Relaxed point defects in AgZnInSe3 (C2221)

Each is one defect in a periodic cell, named by the atoms that it adds and removes. Nearby atoms may have rearranged, and its site needn't be the most stable one. Unless it was free, the lattice is the bulk crystal's, which may come from another functional.

Ag in place of one Se atom (Ag9In8Se23Zn8, charge +3), relaxed in r2SCAN:
48
Lattice="8.8829 -2.9861 -5.9144 8.8829 -2.9861 5.9144 -8.8829 -8.9582 0" pbc="T T T"
Se 3.084 -10.443 -4.473
Se 5.859 -7.437 -4.45
Se 8.969 -4.641 -4.405
Zn 4.451 -11.923 -2.999
In 7.379 -9.004 -3.013
Ag -1.377 -8.719 -2.974
Zn 4.431 -6.031 -3.04
In 7.366 -3.242 -2.956
Ag 1.646 -9.286 -2.673
Ag 10.452 -6.196 -2.723
Se 0.154 -4.489 -1.637
Se 5.799 -10.445 -1.532
Se 3.077 -7.459 -1.538
Se -3.249 -7.443 -1.465
Se 5.632 -4.501 -1.533
Se 12.039 -4.477 -1.498
Se -0.131 -10.582 -1.416
Se 3.089 -1.465 -1.418
Se 8.669 -7.487 -1.314
In 10.894 -8.436 -0.6
Ag 7.086 -12.16 -0.094
Zn 4.451 -8.959 -0.104
Zn 13.468 -5.928 -0.107
Ag -1.468 -3.032 -0.132
In 1.64 -11.976 0.017
In -7.396 -8.982 0.04
Ag -1.632 -8.879 0.048
In 1.564 -5.99 -0.003
Zn 4.441 -2.952 0.018
Ag 7.236 -5.683 0.076
Zn -4.53 -5.818 0.161
Se 3.149 -10.415 1.408
Se 5.815 -7.455 1.365
Se 12.113 -7.394 1.38
Se 3.094 -4.466 1.445
Se -3.114 -10.449 1.492
Se 0.043 -7.485 1.452
Se 8.934 -4.411 1.491
Se 5.798 -13.474 1.65
Zn 4.53 -5.921 2.809
Ag 10.589 -5.886 2.848
Zn 4.275 -11.942 2.948
Ag 1.607 -8.973 2.949
In 7.409 -2.889 2.949
In 7.016 -8.601 3.286
Se 3.223 -7.452 4.33
Se 5.861 -4.466 4.34
Se 0.045 -10.376 4.488

Ag in place of one Se atom (Ag9In8Se23Zn8, charge -1), loosely relaxed in r2SCAN:
48
Lattice="8.8829 -2.9861 -5.9144 8.8829 -2.9861 5.9144 -8.8829 -8.9582 0" pbc="T T T"
Se 3.081 -10.483 -4.418
Se 8.807 -4.539 -4.376
Se 5.806 -7.467 -4.28
Ag 1.859 -8.394 -3.391
Zn 4.39 -11.951 -2.94
Zn 4.491 -5.853 -2.885
In 7.388 -2.929 -2.875
In 7.45 -8.918 -2.836
Ag 10.357 -6.043 -2.771
Se 0.178 -10.277 -1.676
Se -0.177 -4.633 -1.608
Se 5.696 -10.38 -1.511
Se 3.124 -7.349 -1.399
Se 11.978 -4.458 -1.414
Se 5.866 -4.436 -1.388
Se 3.002 -1.526 -1.413
Se -3.231 -7.52 -1.335
Se 9.055 -7.727 -1.221
Ag 6.759 -12.416 -0.366
Ag -1.497 -9.046 -0.078
In 1.517 -11.835 -0.038
Ag 7.424 -6.095 0.016
Zn 13.308 -5.993 0.044
In 1.431 -5.888 -0.025
Ag -1.618 -3.072 -0.048
Zn 4.435 -2.965 0.036
In -7.397 -9.001 0.104
Zn 4.437 -8.879 0.076
Zn -4.4 -5.947 0.078
In 10.602 -9.453 0.408
Ag 8.472 -10.945 1.14
Se -3.102 -10.429 1.52
Se 3.084 -10.418 1.484
Se -0.021 -7.462 1.491
Se 12.036 -7.474 1.49
Se 5.74 -7.418 1.529
Se 3.027 -4.42 1.459
Se 8.911 -4.407 1.464
Se 5.643 -13.485 1.664
In 7.18 -9.337 2.759
Zn 4.433 -5.891 2.907
Ag 1.645 -8.8 3.032
Ag 10.374 -6.083 2.987
In 7.371 -2.951 2.97
Zn 4.317 -11.888 3.091
Se 3.315 -7.42 4.448
Se 5.785 -4.419 4.413
Se 0.034 -10.39 4.489

Ag in place of one Se atom (Ag9In8Se23Zn8, charge -3), loosely relaxed in r2SCAN:
48
Lattice="8.8829 -2.9861 -5.9144 8.8829 -2.9861 5.9144 -8.8829 -8.9582 0" pbc="T T T"
Se 3.147 -10.511 -4.454
Se 8.784 -4.268 -4.387
Se 5.714 -7.437 -4.311
In -0.705 -10.661 -3.709
Ag 10.311 -5.902 -2.977
Zn 4.42 -11.973 -2.912
In 7.373 -8.838 -2.875
Zn 4.442 -5.781 -2.853
Ag 1.786 -9.333 -2.562
Se 5.879 -4.285 -1.664
Se 5.733 -10.385 -1.486
Se 3.077 -1.544 -1.455
Se -3.26 -7.462 -1.399
Se 8.947 -7.487 -1.381
Se 3.064 -7.38 -1.428
Se -0.174 -4.552 -1.429
Se 11.941 -4.483 -1.434
Se -0.067 -10.479 -1.081
Ag 6.895 -12.317 -0.209
Ag 7.14 -5.921 -0.151
Zn 4.503 -3.145 -0.092
In -7.338 -9.023 -0.028
Zn 13.23 -6.064 0.011
Zn -4.437 -5.897 0.022
In 1.441 -5.918 0.028
Zn 4.424 -8.858 0.057
Ag -1.584 -2.942 0.103
In 1.532 -12.033 0.156
In 10.308 -9.366 0.161
Ag -1.745 -8.845 0.163
Se 11.913 -7.574 1.395
Ag 8.869 -11.15 1.477
Se 3.117 -10.45 1.487
Se 5.806 -7.477 1.497
Se 8.862 -4.653 1.532
Se 3.055 -4.438 1.455
Se 5.524 -13.595 1.616
Se -3.189 -10.544 1.553
Se -0.031 -7.431 1.575
In 7.405 -9.342 2.788
Zn 4.473 -5.956 2.846
In 7.36 -3.052 2.916
Zn 4.392 -11.937 3.018
Ag 1.668 -8.874 3.022
Ag 10.448 -6.183 3.062
Se 0.002 -10.462 4.347
Se 3.268 -7.383 4.4
Se 5.758 -4.475 4.399

Ag in place of one Se atom (Ag9In8Se23Zn8, charge +2, atomic moments summing to 0.6 μB), relaxed in r2SCAN:
48
Lattice="8.8829 -2.9861 -5.9144 8.8829 -2.9861 5.9144 -8.8829 -8.9582 0" pbc="T T T"
Se 3.091 -10.435 -4.479
Se 5.813 -7.435 -4.43
Se 8.987 -4.613 -4.371
Ag -1.033 -8.734 -3.278
Zn 4.437 -11.93 -3
In 7.367 -8.994 -3.021
Zn 4.399 -6.018 -3.019
In 7.359 -3.206 -2.944
Ag 1.698 -9.278 -2.655
Ag 10.481 -6.213 -2.734
Se 5.758 -10.412 -1.542
Se -3.266 -7.379 -1.496
Se 3.06 -7.428 -1.498
Se -0.054 -4.518 -1.546
Se 5.635 -4.486 -1.528
Se 12.024 -4.466 -1.479
Se -0.146 -10.548 -1.393
Se 3.054 -1.495 -1.435
Se 8.662 -7.466 -1.321
In 10.876 -8.435 -0.58
Ag 7.102 -12.058 -0.096
Zn 4.461 -8.899 -0.057
Zn 13.451 -5.896 -0.055
In 1.616 -11.955 0.035
In -7.379 -8.976 0.038
Ag -1.68 -8.8 -0.036
In 1.513 -5.924 -0.023
Ag -1.549 -2.923 -0.031
Zn 4.43 -2.93 0.034
Zn -4.453 -5.876 0.079
Ag 7.195 -5.697 0.121
Se 3.164 -10.43 1.417
Se 0.03 -7.481 1.447
Se 5.844 -7.494 1.419
Se 12.068 -7.369 1.41
Se -3.096 -10.421 1.484
Se 3.126 -4.497 1.454
Se 8.938 -4.424 1.517
Se 5.809 -13.442 1.654
In 7.358 -9.05 2.871
Ag 1.591 -8.992 2.929
Zn 4.554 -5.993 2.855
Zn 4.322 -11.919 3.032
Ag 10.444 -6.025 2.985
In 7.395 -2.895 2.953
Se 3.184 -7.454 4.35
Se 5.82 -4.433 4.354
Se 0.025 -10.378 4.502

Ag in place of one Se atom (Ag9In8Se23Zn8, charge -2, atomic moments summing to 0.6 μB), loosely relaxed in r2SCAN:
48
Lattice="8.8829 -2.9861 -5.9144 8.8829 -2.9861 5.9144 -8.8829 -8.9582 0" pbc="T T T"
Se 3.147 -10.489 -4.5
Se 8.807 -4.246 -4.361
Se 5.729 -7.444 -4.33
In -0.75 -10.667 -3.691
Ag 10.339 -5.931 -2.996
Zn 4.402 -11.969 -2.924
In 7.364 -8.862 -2.889
Zn 4.465 -5.805 -2.842
Ag 1.795 -9.34 -2.586
Se 5.889 -4.294 -1.66
Se 5.739 -10.408 -1.487
Se -3.186 -7.451 -1.485
Se 3.104 -1.543 -1.453
Se 8.903 -7.451 -1.394
Se 3.087 -7.404 -1.428
Se -0.141 -4.545 -1.423
Se 11.931 -4.485 -1.446
Se -0.054 -10.474 -1.104
Ag 6.908 -12.325 -0.193
Ag 7.103 -5.917 -0.097
Zn 4.514 -3.155 -0.086
In -7.333 -9.043 -0.045
Zn 13.221 -6.078 -0.025
In 1.466 -5.954 0.034
Zn -4.401 -5.904 -0.007
In 1.516 -12.052 0.145
Ag -1.742 -8.853 0.144
Zn 4.429 -8.904 0.055
Ag -1.576 -2.912 0.126
In 10.239 -9.188 0.192
Se 11.922 -7.557 1.428
Ag 8.889 -11.134 1.465
Se -3.197 -10.528 1.542
Se 3.101 -10.467 1.481
Se 5.798 -7.52 1.537
Se 8.839 -4.639 1.542
Se 3.075 -4.479 1.462
Se 5.509 -13.625 1.604
Se -0.033 -7.445 1.566
In 7.471 -9.234 2.808
Zn 4.437 -5.994 2.917
In 7.338 -3.033 2.922
Zn 4.392 -11.946 2.989
Ag 1.661 -8.892 3.002
Ag 10.443 -6.136 3.053
Se 0.004 -10.462 4.364
Se 5.759 -4.493 4.401
Se 3.16 -7.392 4.482

Ag in place of one Zn atom (Ag9In8Se24Zn7, charge -1), relaxed in r2SCAN:
48
Lattice="8.8829 -2.9861 -5.9144 8.8829 -2.9861 5.9144 -8.8829 -8.9582 0" pbc="T T T"
Se 3.11 -10.473 -4.49
Se 5.753 -7.497 -4.41
Se 8.891 -4.495 -4.413
Zn 4.457 -11.983 -3.031
Ag 1.577 -8.957 -2.981
In 7.358 -9.021 -3.006
Zn 4.369 -5.947 -3.027
Ag 10.501 -5.994 -2.928
In 7.366 -2.986 -2.939
Se 5.841 -10.568 -1.643
Se 3.07 -7.37 -1.563
Se 5.754 -4.492 -1.561
Se 0.02 -10.452 -1.473
Se -3.122 -7.458 -1.515
Se 8.85 -7.478 -1.518
Se 11.995 -4.432 -1.462
Se -0.014 -4.424 -1.439
Se 3.119 -1.528 -1.406
In 1.561 -5.957 -0.053
Ag 7.263 -11.95 0.033
In -7.353 -8.982 0.002
Ag 4.502 -8.974 -0.026
Ag -1.585 -8.946 0.004
In 10.374 -8.948 -0.003
Zn -4.426 -5.976 -0.013
Ag 7.257 -5.99 -0.031
Zn 13.334 -5.913 -0.014
Zn 4.475 -3.053 0.003
Ag -1.631 -2.96 0.043
In 1.537 -11.945 0.054
Se 0.06 -7.477 1.434
Se 11.973 -7.43 1.389
Se 5.76 -13.455 1.546
Se -3.092 -10.521 1.463
Se 3.071 -10.537 1.538
Se 8.837 -10.427 1.482
Se 3.124 -4.508 1.458
Se 8.857 -4.521 1.462
Se 5.813 -7.378 1.613
Zn 4.379 -11.973 2.991
Ag 1.581 -8.972 2.999
In 7.342 -8.9 2.991
Ag 10.471 -5.973 2.969
Zn 4.45 -5.949 3.008
In 7.372 -3.004 2.957
Se 5.763 -4.419 4.437
Se -0.015 -10.466 4.466
Se 3.1 -7.435 4.486

Ag in place of one In atom (Ag9In7Se24Zn8, charge -2), relaxed in r2SCAN:
48
Lattice="8.8829 -2.9861 -5.9144 8.8829 -2.9861 5.9144 -8.8829 -8.9582 0" pbc="T T T"
Se 3.117 -10.467 -4.483
Se 5.775 -7.474 -4.399
Se 8.871 -4.508 -4.424
Zn 4.397 -11.867 -3.008
Zn 4.434 -5.976 -2.951
In 7.39 -3.079 -2.979
Ag 1.652 -9.013 -2.942
In 7.35 -8.949 -2.943
Ag 10.465 -5.912 -2.943
Se -0.022 -10.453 -1.473
Se 5.766 -10.414 -1.492
Se -3.126 -7.462 -1.536
Se 8.915 -7.483 -1.466
Se 5.765 -4.497 -1.497
Se -0.007 -4.431 -1.513
Se 3.094 -7.422 -1.422
Se 12.033 -4.441 -1.437
Se 3.119 -1.46 -1.445
Zn 4.434 -2.938 -0.086
Ag 7.298 -11.958 -0.018
In 1.525 -11.943 -0.003
Ag -1.625 -8.962 0.023
Zn 4.446 -8.952 0.004
In 10.425 -9.012 0.003
Ag -7.396 -8.946 -0.002
Ag 7.302 -5.988 0.014
Zn 13.384 -5.979 -0.016
In 1.51 -5.908 0.007
Ag -1.599 -2.942 0.032
Zn -4.43 -6.034 0.067
Se 3.132 -10.48 1.442
Se 12.013 -7.501 1.416
Se 3.116 -4.458 1.441
Se 5.803 -13.486 1.505
Se -3.161 -10.473 1.502
Se 8.891 -10.48 1.506
Se 5.761 -7.483 1.522
Se -0.001 -7.445 1.464
Se 8.885 -4.481 1.477
Zn 4.412 -12.048 2.97
Ag 1.574 -8.993 2.968
In 7.356 -8.972 2.973
Zn 4.402 -5.955 2.954
Ag 10.559 -5.942 2.961
In 7.383 -2.896 2.957
Se -0.029 -10.414 4.41
Se 5.778 -4.462 4.356
Se 3.14 -7.478 4.464

Ag in place of one In atom (Ag9In7Se24Zn8, charge -1, atomic moments summing to 0.8 μB), relaxed in r2SCAN:
48
Lattice="8.8829 -2.9861 -5.9144 8.8829 -2.9861 5.9144 -8.8829 -8.9582 0" pbc="T T T"
Se 3.141 -10.508 -4.472
Se 5.772 -7.476 -4.397
Se 8.857 -4.471 -4.428
Zn 4.422 -11.904 -2.966
Ag 1.645 -9.022 -2.961
Ag 10.453 -5.905 -2.975
In 7.372 -3.057 -2.957
In 7.357 -8.947 -2.942
Zn 4.436 -5.974 -2.945
Se -0.013 -10.448 -1.476
Se 5.79 -10.436 -1.489
Se 8.911 -7.461 -1.476
Se -3.113 -7.449 -1.53
Se 5.742 -4.471 -1.485
Se 0.001 -4.445 -1.495
Se 3.129 -1.413 -1.472
Se 3.105 -7.45 -1.442
Se 12.015 -4.458 -1.433
Zn 4.412 -2.929 -0.058
Ag 7.329 -11.989 -0.034
In 1.526 -11.943 0.004
Ag -1.614 -8.956 0.013
Zn 4.461 -8.957 0.003
In 10.418 -8.985 0.007
Ag -7.362 -8.948 -0.005
Ag 7.292 -5.983 0
Zn 13.375 -5.975 -0.009
In 1.523 -5.94 0.004
Ag -1.589 -2.948 0.033
Zn -4.432 -6.024 0.062
Se 3.122 -10.457 1.439
Se 12.006 -7.48 1.444
Se 3.106 -4.466 1.44
Se 5.8 -13.472 1.506
Se -3.155 -10.463 1.494
Se 8.89 -10.481 1.493
Se -0.001 -7.457 1.472
Se 5.765 -7.479 1.516
Se 8.878 -4.489 1.479
Zn 4.44 -11.98 2.94
In 7.34 -2.941 2.941
Ag 1.554 -8.992 2.981
In 7.363 -8.962 2.967
Zn 4.4 -5.966 2.955
Ag 10.544 -5.933 2.976
Se -0.024 -10.48 4.389
Se 5.763 -4.477 4.375
Se 3.124 -7.473 4.476

Zn in place of one Se atom (Ag8In8Se23Zn9, charge +2), relaxed in r2SCAN:
48
Lattice="8.8829 -2.9861 -5.9144 8.8829 -2.9861 5.9144 -8.8829 -8.9582 0" pbc="T T T"
Se 3.102 -10.456 -4.491
Se 5.789 -7.448 -4.416
Se 8.95 -4.607 -4.361
Zn -0.586 -8.52 -3.687
Zn 4.417 -11.948 -2.966
In 7.344 -8.999 -3.006
Zn 4.398 -6.008 -3.006
In 7.336 -3.148 -2.951
Ag 1.75 -9.234 -2.717
Ag 10.471 -6.208 -2.744
Se -0.062 -4.546 -1.553
Se -0.151 -10.444 -1.465
Se 5.764 -10.442 -1.514
Se -3.277 -7.412 -1.464
Se 3.083 -7.431 -1.463
Se 5.658 -4.481 -1.519
Se 11.986 -4.467 -1.456
Se 3.05 -1.509 -1.438
Se 8.652 -7.461 -1.328
In 10.858 -8.432 -0.573
Ag 7.165 -12.081 -0.073
In 1.543 -11.921 -0.001
In -7.383 -9.012 0.049
Zn 4.466 -8.934 -0.022
Ag -1.686 -8.824 0.012
In 1.509 -5.927 -0.007
Zn 13.419 -5.886 -0.003
Ag -1.56 -2.959 -0.034
Zn 4.429 -2.943 0.029
Zn -4.451 -5.88 0.056
Ag 7.168 -5.751 0.146
Se 3.126 -10.449 1.414
Se 12.029 -7.383 1.432
Se -3.121 -10.432 1.508
Se 5.859 -7.558 1.474
Se 0.017 -7.476 1.462
Se 3.132 -4.507 1.465
Se 8.893 -4.401 1.507
Se 5.791 -13.419 1.635
In 7.34 -9.138 2.945
Ag 1.602 -8.969 2.923
Zn 4.565 -5.999 2.867
Zn 4.315 -11.919 3.022
Ag 10.403 -5.988 2.972
In 7.362 -2.899 2.986
Se 3.173 -7.445 4.359
Se 5.794 -4.433 4.392
Se 0.051 -10.387 4.499

Zn in place of one Se atom (Ag8In8Se23Zn9, charge +4), loosely relaxed in r2SCAN:
48
Lattice="8.8829 -2.9861 -5.9144 8.8829 -2.9861 5.9144 -8.8829 -8.9582 0" pbc="T T T"
Se 5.805 -7.392 -4.347
Se 8.945 -4.572 -4.209
In 7.428 -8.911 -2.989
Zn 4.39 -5.93 -2.936
In 7.293 -2.978 -2.938
Ag 10.505 -6.191 -2.788
Ag 1.259 -8.591 -2.621
Zn 4.7 -12.242 -2.417
Se 5.735 -10.314 -1.567
Se -3.144 -7.312 -1.576
Se -0.036 -10.472 -1.483
Se 5.757 -4.475 -1.491
Se 3.164 -7.433 -1.441
Se 8.77 -7.419 -1.365
Se 11.909 -4.552 -1.355
Se 3.12 -1.406 -1.438
Se -0.071 -4.427 -1.323
Zn -3.929 -9.236 -0.387
Zn -4.081 -5.404 -0.313
In 0.99 -0.403 -0.278
In 1.502 -11.918 0.022
Ag 7.117 -11.884 -0.043
Ag -1.413 -8.877 0.037
Zn 4.483 -8.899 0.02
In 10.413 -8.891 -0.007
In 1.539 -6.011 -0.005
Zn 4.386 -3.2 0.03
Zn 13.309 -5.996 0.057
Ag 7.216 -5.891 0.125
Ag -1.643 -2.749 0.099
Se 8.877 -10.507 1.365
Se 3.058 -10.361 1.373
Se 5.752 -13.447 1.506
Se 11.991 -7.473 1.483
Se 3.058 -4.528 1.479
Se 8.935 -4.505 1.52
Se -3.245 -10.46 1.571
Se 0.075 -7.476 1.561
Se 5.771 -7.489 1.566
Zn 4.413 -11.808 2.683
In 7.588 -8.82 2.815
Zn 4.44 -5.939 2.93
In 7.386 -3.048 2.925
Ag 1.605 -9.042 3.044
Ag 10.373 -6.145 2.977
Se -0.104 -10.393 4.44
Se 3.056 -7.361 4.388
Se 5.736 -4.407 4.374

Zn in place of one Se atom (Ag8In8Se23Zn9, charge -2), loosely relaxed in r2SCAN:
48
Lattice="8.8829 -2.9861 -5.9144 8.8829 -2.9861 5.9144 -8.8829 -8.9582 0" pbc="T T T"
Se 3.25 -10.524 -4.525
Se 8.832 -4.481 -4.399
Se 5.78 -7.465 -4.317
Ag 1.81 -8.736 -3.284
Zn 4.456 -11.964 -2.931
In 7.43 -8.89 -2.878
Zn 4.484 -5.84 -2.916
In 7.369 -2.875 -2.943
Ag 10.277 -6.046 -2.752
Se 0.169 -10.337 -1.6
Se -0.105 -4.533 -1.553
Se 5.736 -10.385 -1.491
Se 3.086 -7.366 -1.462
Se -3.065 -7.346 -1.544
Se 11.976 -4.456 -1.449
Se 5.859 -4.402 -1.434
Se 3.081 -1.457 -1.418
Se 8.998 -7.744 -1.235
Ag 7.002 -12.262 -0.243
Ag -1.568 -8.962 -0.125
Zn -4.357 -5.908 -0.088
In 1.517 -11.9 0.024
Zn 4.398 -8.873 0.029
Ag 7.352 -6.116 -0.046
Zn 13.267 -6.017 0.01
In 1.447 -5.888 -0.017
Ag -1.601 -3.039 -0.016
Zn 4.439 -2.962 0.029
In -7.374 -8.944 0.071
In 10.304 -9.494 0.773
Se -3.059 -10.45 1.501
Se 3.099 -10.423 1.475
Se -0.022 -7.459 1.478
Se 12.018 -7.483 1.478
Se 5.602 -7.342 1.495
Se 8.901 -4.522 1.462
Se 3.007 -4.39 1.469
Se 5.606 -13.483 1.584
Zn 8.382 -11.422 1.711
In 7.436 -9.058 2.453
In 7.371 -3.034 2.938
Ag 1.682 -8.796 3.019
Ag 10.475 -6.042 3.023
Zn 4.29 -5.921 2.993
Zn 4.415 -11.832 3.081
Se 0.04 -10.453 4.379
Se 5.757 -4.447 4.403
Se 3.111 -7.338 4.598

Zn in place of one Se atom (Ag8In8Se23Zn9, charge -4), relaxed in r2SCAN:
48
Lattice="8.8829 -2.9861 -5.9144 8.8829 -2.9861 5.9144 -8.8829 -8.9582 0" pbc="T T T"
Se 3.098 -10.472 -4.45
Se 5.705 -7.455 -4.367
Se 8.831 -4.391 -4.43
Zn -0.492 -8.661 -3.845
Ag 1.89 -8.41 -3.117
Zn 4.389 -12.002 -3
Zn 4.379 -5.792 -3.014
In 7.372 -2.728 -3.015
In 7.374 -8.847 -2.925
Ag 10.31 -5.954 -2.852
Se 5.634 -10.357 -1.623
Se 0.212 -10.343 -1.555
Se 5.835 -4.337 -1.567
Se -3.131 -7.381 -1.461
Se 3.093 -1.444 -1.457
Se 8.959 -7.621 -1.391
Se 11.981 -4.466 -1.439
Se -0.038 -4.424 -1.368
Se 3.269 -7.273 -1.276
Ag 7.428 -11.548 -0.202
Ag -1.557 -8.986 -0.119
Ag 7.239 -6.09 -0.148
Zn -4.486 -5.941 -0.065
In -7.391 -8.884 -0.017
Zn 4.455 -2.954 -0.017
In 1.461 -11.981 0.073
Zn 4.539 -8.911 0.129
Zn 13.175 -6.039 0.132
In 1.507 -5.872 0.073
Ag -1.669 -2.949 0.05
In 9.804 -9.97 0.48
Se 11.843 -7.668 1.308
Se 5.68 -13.378 1.397
Se -3.054 -10.49 1.488
Se 3.126 -10.46 1.472
Se -0.025 -7.455 1.49
Se 8.893 -4.704 1.503
Se 3.113 -4.386 1.504
Se 5.815 -7.452 1.597
In 7.692 -9.201 2.724
In 7.365 -3.146 2.907
Zn 4.489 -11.868 3.007
Ag 1.65 -8.906 3.023
Ag 10.612 -6.186 3.02
Zn 4.394 -6.021 2.974
Se -0.073 -10.493 4.332
Se 5.704 -4.451 4.408
Se 3.083 -7.374 4.523

Zn in place of one Se atom (Ag8In8Se23Zn9, charge +1, atomic moments summing to 0.6 μB), loosely relaxed in r2SCAN:
48
Lattice="8.8829 -2.9861 -5.9144 8.8829 -2.9861 5.9144 -8.8829 -8.9582 0" pbc="T T T"
Se 3.151 -10.481 -4.495
Se 5.774 -7.458 -4.399
Se 8.932 -4.544 -4.324
In 7.327 -9.007 -2.989
Zn 4.396 -6.018 -2.967
Zn 4.415 -11.975 -2.945
In 7.356 -3.023 -2.924
Ag 1.73 -9.251 -2.76
Ag 10.432 -6.194 -2.735
Se 5.738 -10.435 -1.497
Se -3.174 -7.362 -1.528
Se 3.044 -7.435 -1.462
Se -0.095 -4.5 -1.471
Se 5.666 -4.442 -1.541
Se -0.104 -10.434 -1.375
Se 11.968 -4.478 -1.435
Se 3.071 -1.477 -1.431
Se 8.632 -7.462 -1.309
In 10.782 -8.509 -0.491
Ag 7.134 -12.153 -0.161
In 1.517 -11.943 0.039
Zn 4.434 -8.907 0.004
Ag -1.716 -8.811 0.035
Zn -4.396 -5.928 0.021
In 1.486 -5.908 -0.001
Zn 13.388 -5.905 0.02
Ag -1.579 -2.912 0.038
Zn 4.418 -2.946 0.024
In -7.38 -8.995 0.061
Ag 7.103 -5.736 0.154
Se 3.129 -10.465 1.426
Se -3.117 -10.46 1.52
Se 0.013 -7.471 1.489
Se 5.796 -7.523 1.495
Se 12.008 -7.417 1.459
Se 3.102 -4.484 1.474
Se 8.908 -4.495 1.525
Se 5.751 -13.422 1.609
Zn 8.65 -11.32 1.761
In 7.495 -9.126 2.795
Ag 1.592 -8.998 2.924
Zn 4.502 -5.998 2.882
Zn 4.375 -11.884 3.05
In 7.35 -2.99 2.957
Ag 10.429 -6.035 3.053
Se 0.033 -10.466 4.437
Se 3.142 -7.469 4.389
Se 5.756 -4.453 4.409

Zn in place of one Se atom (Ag8In8Se23Zn9, charge +3, atomic moments summing to 0.7 μB), loosely relaxed in r2SCAN:
48
Lattice="8.8829 -2.9861 -5.9144 8.8829 -2.9861 5.9144 -8.8829 -8.9582 0" pbc="T T T"
Se 5.837 -7.345 -4.358
Se 9.039 -4.475 -4.106
In 7.445 -8.881 -2.985
Zn 4.388 -5.925 -2.93
In 7.312 -2.984 -2.949
Ag 10.511 -6.229 -2.789
Ag 1.208 -8.622 -2.572
Zn 4.709 -12.241 -2.381
Se 5.658 -10.232 -1.625
Se -3.138 -7.27 -1.577
Se 5.766 -4.485 -1.498
Se 3.223 -1.388 -1.456
Se -0.124 -10.44 -1.39
Se 3.14 -7.434 -1.447
Se 8.789 -7.437 -1.326
Se 11.912 -4.564 -1.339
Se -0.087 -4.471 -1.33
In 0.642 -0.847 -0.654
Zn -3.814 -9.283 -0.464
Zn -4.059 -5.381 -0.307
Ag 7.062 -11.791 -0.134
In 1.496 -11.908 0.005
Zn 4.453 -8.879 0.048
In 10.427 -8.922 0.019
In 1.547 -5.998 0.008
Zn 4.374 -3.166 -0.045
Ag -1.396 -8.72 0.102
Zn 13.328 -6.027 0.059
Ag 7.22 -5.884 0.12
Ag -1.548 -2.674 0.162
Se 5.813 -13.454 1.442
Se 8.873 -10.544 1.366
Se 3.082 -10.397 1.39
Se 11.963 -7.459 1.513
Se 3.094 -4.509 1.459
Se 8.912 -4.473 1.501
Se -3.274 -10.434 1.587
Se 5.778 -7.485 1.566
Se 0.157 -7.451 1.65
Zn 4.398 -11.934 2.67
In 7.567 -8.873 2.819
Zn 4.449 -5.93 2.943
In 7.388 -2.94 2.905
Ag 10.359 -6.059 3.029
Ag 1.625 -9.169 3.124
Se 3.061 -7.374 4.386
Se 5.769 -4.415 4.368
Se -0.148 -10.382 4.494

Zn in place of one Se atom (Ag8In8Se23Zn9, charge -1, atomic moments summing to 0.6 μB), loosely relaxed in r2SCAN:
48
Lattice="8.8829 -2.9861 -5.9144 8.8829 -2.9861 5.9144 -8.8829 -8.9582 0" pbc="T T T"
Se 3.154 -10.525 -4.457
Se 8.833 -4.533 -4.364
Se 5.801 -7.475 -4.298
Ag 1.806 -8.556 -3.396
Zn 4.445 -11.968 -2.924
In 7.43 -8.935 -2.857
Zn 4.49 -5.856 -2.899
In 7.368 -2.909 -2.928
Ag 10.325 -6.088 -2.735
Se 0.168 -10.269 -1.708
Se -0.121 -4.55 -1.582
Se 5.745 -10.415 -1.475
Se 3.095 -7.375 -1.455
Se -3.203 -7.467 -1.407
Se 11.979 -4.463 -1.445
Se 5.86 -4.426 -1.417
Se 3.036 -1.521 -1.425
Se 9.01 -7.769 -1.2
Ag 7.034 -12.259 -0.185
In 1.521 -11.836 -0.063
Ag -1.512 -9.021 -0.111
Zn 4.417 -8.896 0.026
Ag 7.388 -6.099 -0.017
Zn 13.288 -6.001 0.016
Zn -4.4 -5.94 0.042
In 1.446 -5.904 -0.026
Ag -1.602 -3.04 -0.019
Zn 4.443 -2.97 0.032
In -7.386 -9.006 0.084
In 10.487 -9.462 0.518
Se 8.908 -4.433 1.411
Se -3.075 -10.44 1.504
Se 3.091 -10.423 1.461
Se -0.018 -7.468 1.475
Se 12.034 -7.491 1.476
Se 5.657 -7.379 1.5
Se 3.015 -4.416 1.46
Se 5.631 -13.476 1.605
Zn 8.421 -10.994 1.554
In 7.188 -9.117 2.773
Ag 10.412 -6.033 2.931
In 7.376 -2.996 2.943
Ag 1.649 -8.831 3.018
Zn 4.359 -5.892 2.958
Zn 4.335 -11.891 3.063
Se 0.049 -10.453 4.43
Se 5.774 -4.435 4.406
Se 3.215 -7.407 4.512

Zn in place of one Ag atom (Ag7In8Se24Zn9, charge +1), relaxed in r2SCAN:
48
Lattice="8.8829 -2.9861 -5.9144 8.8829 -2.9861 5.9144 -8.8829 -8.9582 0" pbc="T T T"
Se 3.085 -10.441 -4.462
Se 5.77 -7.47 -4.424
Se 8.88 -4.457 -4.393
Zn 4.42 -11.898 -2.982
In 7.324 -8.966 -2.968
Zn 4.413 -5.972 -2.979
Ag 10.505 -5.972 -2.952
Ag 1.572 -8.96 -2.899
In 7.313 -2.983 -2.942
Se 5.772 -10.451 -1.517
Se 8.904 -7.502 -1.526
Se 5.768 -4.499 -1.504
Se -0.008 -4.436 -1.451
Se 11.997 -4.418 -1.471
Se -0.09 -10.375 -1.388
Se -3.028 -7.54 -1.436
Se 3.138 -7.461 -1.439
Se 3.1 -1.478 -1.429
In 1.551 -11.923 0.044
Ag 7.282 -11.948 0.015
Zn -1.588 -8.962 0.006
Zn 4.489 -8.967 0.004
In 10.427 -8.983 -0.009
In -7.374 -8.946 0.01
Zn -4.424 -5.982 0.018
In 1.539 -5.97 -0.035
Ag 7.292 -6.045 -0.011
Zn 13.337 -5.952 -0.027
Zn 4.465 -2.993 -0.031
Ag -1.624 -2.908 0.014
Se -3.041 -10.389 1.437
Se -0.082 -7.542 1.387
Se 12.006 -7.473 1.414
Se 3.123 -4.499 1.436
Se 8.887 -4.51 1.444
Se 5.753 -13.448 1.511
Se 3.15 -10.453 1.475
Se 8.894 -10.477 1.478
Se 5.784 -7.519 1.546
Ag 1.571 -8.952 2.935
In 7.401 -2.987 2.937
Zn 4.423 -11.978 2.978
In 7.411 -8.967 2.977
Zn 4.429 -5.985 2.951
Ag 10.496 -5.985 2.955
Se 5.756 -4.426 4.35
Se -0.002 -10.429 4.428
Se 3.129 -7.482 4.447
